Relaxed structures: Al0.125Ga0.875Sb/In0.75Al0.25As0.9375Sb0.0625 on GaSb(110)

Each layer is strained to the substrate's lattice, and an alloy is one quasirandom cell.

Bulk In0.75Al0.25As0.9375Sb0.0625, strained in its (110) plane (4 Al, 15 As, 12 In and 1 Sb atoms), relaxed in r2SCAN+rVV10:
32
Lattice="8.6394 0 0 0 12.218 0 0 0 8.3947" pbc="T T T"
As 2.277 4.666 1.048
As 6.369 4.686 1.037
In 0.032 6.096 1.025
Al 4.293 6.102 1.031
As 2.171 10.587 0.954
As 6.478 10.67 1.048
In 0.024 12.181 1.034
In 4.302 12.162 1.036
As 0.018 1.597 3.128
In 2.207 3.09 3.147
As 4.299 7.448 3.137
As 0.019 7.644 3.143
In 6.427 9.035 3.089
As 4.284 1.452 3.226
In 6.419 3.075 3.166
In 2.216 9.123 3.166
As 2.262 4.686 5.246
Sb 6.385 10.772 5.242
In 0.116 0.041 5.262
Al 4.2 0.042 5.265
As 6.374 4.713 5.26
In 0.016 6.118 5.268
Al 4.299 6.118 5.264
As 2.273 10.673 5.348
As 4.296 1.476 7.27
In 2.209 3.094 7.344
In 6.421 3.074 7.329
As 0.122 7.736 7.346
Al 2.213 9.129 7.337
As 0.012 1.621 7.366
As 4.205 7.541 7.356
In 6.437 9.038 7.398

A superlattice of the two layers (12 Al, 30 As, 28 Ga, 24 In and 34 Sb atoms), relaxed in r2SCAN:
128
Lattice="8.6394 0 0 0 12.218 0 0 0 34.1143" pbc="T T T"
Al 0.028 0.089 1
Ga 4.301 0.056 1.015
Ga 4.298 6.233 1.009
Sb 2.169 10.699 1.02
Sb 6.483 4.726 1.107
Ga 0.037 6.239 1.052
Sb 2.17 4.689 1.18
Sb 6.481 10.787 1.171
Sb 0.005 1.611 3.21
Sb 4.321 1.615 3.186
Ga 6.485 3.16 3.247
Sb 4.324 7.747 3.206
Sb 8.636 7.741 3.241
Ga 2.159 9.266 3.249
Ga 2.162 3.141 3.305
Ga 6.481 9.272 3.317
Ga 4.326 0.102 5.372
Ga 8.635 0.102 5.39
Sb 2.165 4.689 5.435
Sb 6.477 4.669 5.42
Ga 4.326 6.209 5.371
Ga 8.636 6.203 5.394
Sb 2.162 10.796 5.408
Sb 6.479 10.79 5.459
Sb 4.322 1.614 7.553
Sb 8.63 1.628 7.556
Al 2.161 3.158 7.599
Ga 6.47 3.153 7.588
Sb 0 7.731 7.558
Sb 4.32 7.719 7.558
Ga 2.167 9.256 7.571
Ga 6.473 9.251 7.604
Ga 4.319 0.089 9.719
Al 8.636 0.093 9.728
Ga 4.32 6.211 9.747
Ga 8.637 6.208 9.722
Sb 2.166 10.773 9.747
Sb 2.159 4.685 9.771
Sb 6.478 4.676 9.757
Sb 6.469 10.776 9.759
Sb -0.001 1.623 11.905
Sb 4.315 1.62 11.881
Ga 2.159 3.154 11.928
Ga 6.474 3.15 11.929
Sb 4.318 7.735 11.919
Sb 8.634 7.74 11.874
Ga 2.159 9.263 11.93
Ga 6.473 9.261 11.921
Ga 4.317 0.094 14.038
Ga 8.638 6.209 14.018
Ga 8.637 0.105 14.072
Sb 2.159 4.686 14.08
Sb 6.474 4.685 14.09
Ga 4.316 6.215 14.085
Sb 2.161 10.779 14.115
Sb 6.474 10.787 14.077
Sb 4.321 1.62 16.193
Sb 8.628 1.66 16.214
Sb 8.632 7.737 16.163
Ga 6.455 9.241 16.226
Al 2.177 3.181 16.278
Ga 6.452 3.177 16.278
Sb 4.322 7.66 16.31
Ga 2.177 9.23 16.289
As 6.372 4.54 18.338
As 2.265 4.568 18.296
As 2.16 10.582 18.35
As 6.473 10.572 18.277
Al 4.317 5.973 18.431
In 8.637 5.983 18.36
In 4.321 12.104 18.411
In 8.631 12.114 18.405
In 6.428 8.923 20.33
In 2.206 3.002 20.431
As 0.016 1.514 20.495
In 6.417 2.968 20.498
As 4.299 7.342 20.501
As 0.023 7.539 20.469
In 2.217 9.024 20.49
As 4.281 1.367 20.605
As 2.262 4.588 22.549
Sb 6.385 10.663 22.504
As 6.375 4.624 22.58
In 0.018 6.027 22.609
Al 4.298 6.022 22.619
In 0.119 12.152 22.609
Al 4.2 12.157 22.62
As 2.277 10.567 22.682
As 4.301 1.375 24.619
In 6.425 2.978 24.646
As 0.012 1.52 24.705
In 2.21 2.994 24.654
As 4.207 7.451 24.693
As 0.123 7.641 24.69
Al 2.213 9.032 24.669
In 6.439 8.951 24.69
As 6.369 4.588 26.75
Al 4.296 6.002 26.749
As 2.17 10.494 26.674
As 2.278 4.568 26.757
In 0.031 6.002 26.768
As 6.48 10.567 26.755
In 0.022 12.088 26.773
In 4.305 12.065 26.784
As 4.302 7.346 28.847
In 6.43 8.934 28.804
As 0.019 1.506 28.867
In 2.209 2.997 28.864
In 6.421 2.984 28.88
As 0.02 7.535 28.903
In 2.216 9.016 28.867
As 4.287 1.36 28.975
As 2.265 4.583 30.974
As 6.374 4.609 30.979
In 0.016 6.014 31.044
Al 4.302 6.016 30.967
As 2.271 10.582 31.03
Sb 6.387 10.673 30.963
In 0.115 12.153 30.99
Al 4.203 12.161 31.012
As 4.295 1.368 33.036
In 6.432 2.954 33.034
As 4.213 7.515 32.992
Al 2.21 9.048 33.003
As 0.017 1.5 33.109
In 2.204 2.991 33.073
As 0.126 7.638 33.136
In 6.453 8.972 33.151
